Relaxed crystal structures

Ra2CoNi4Si4 (C2/m), relaxed in r2SCAN:
{"group": "C2/m", "cell": {"a": 12.466, "b": 3.99, "c": 9.509, "beta": 118.18}, "sites": [["Ra", "4i", 0.3223, 0, 0.353], ["Co", "2a", 0, 0, 0], ["Ni", "4i", 0.1773, 0, 0.9394], ["Ni", "4i", 0.4451, 0, 0.7996], ["Si", "4i", 0.0186, 0, 0.2666], ["Si", "4i", 0.3702, 0, 0.9728]]}

Ba2CoNi4Si4 (C2/m), relaxed in r2SCAN:
{"group": "C2/m", "cell": {"a": 12.356, "b": 3.972, "c": 9.33, "beta": 118.72}, "sites": [["Ba", "4i", 0.3224, 0, 0.352], ["Co", "2a", 0, 0, 0], ["Ni", "4i", 0.1757, 0, 0.9361], ["Ni", "4i", 0.4451, 0, 0.794], ["Si", "4i", 0.0219, 0, 0.2764], ["Si", "4i", 0.3693, 0, 0.9692]]}

Ra2CoNi4Ge4 (C2/m), relaxed in r2SCAN:
{"group": "C2/m", "cell": {"a": 12.717, "b": 4.101, "c": 9.616, "beta": 117.86}, "sites": [["Ra", "4i", 0.3265, 0, 0.3574], ["Co", "2a", 0, 0, 0], ["Ni", "4i", 0.1656, 0, 0.9299], ["Ni", "4i", 0.4621, 0, 0.8131], ["Ge", "4i", 0.0286, 0, 0.289], ["Ge", "4i", 0.3556, 0, 0.9547]]}

CaCoNiSi2 (I-4m2), relaxed in r2SCAN:
{"group": "I-4m2", "cell": {"a": 3.926, "c": 9.767}, "sites": [["Ca", "2a", 0, 0, 0], ["Co", "2c", 0, 0.5, 0.25], ["Ni", "2d", 0, 0.5, 0.75], ["Si", "4e", 0, 0, 0.3688]]}

CaCoNiSi2 (I-4m2), relaxed in PBEsol:
{"group": "I-4m2", "cell": {"a": 3.869, "c": 9.787}, "sites": [["Ca", "2a", 0, 0, 0], ["Co", "2c", 0, 0.5, 0.25], ["Ni", "2d", 0, 0.5, 0.75], ["Si", "4e", 0, 0, 0.371]]}
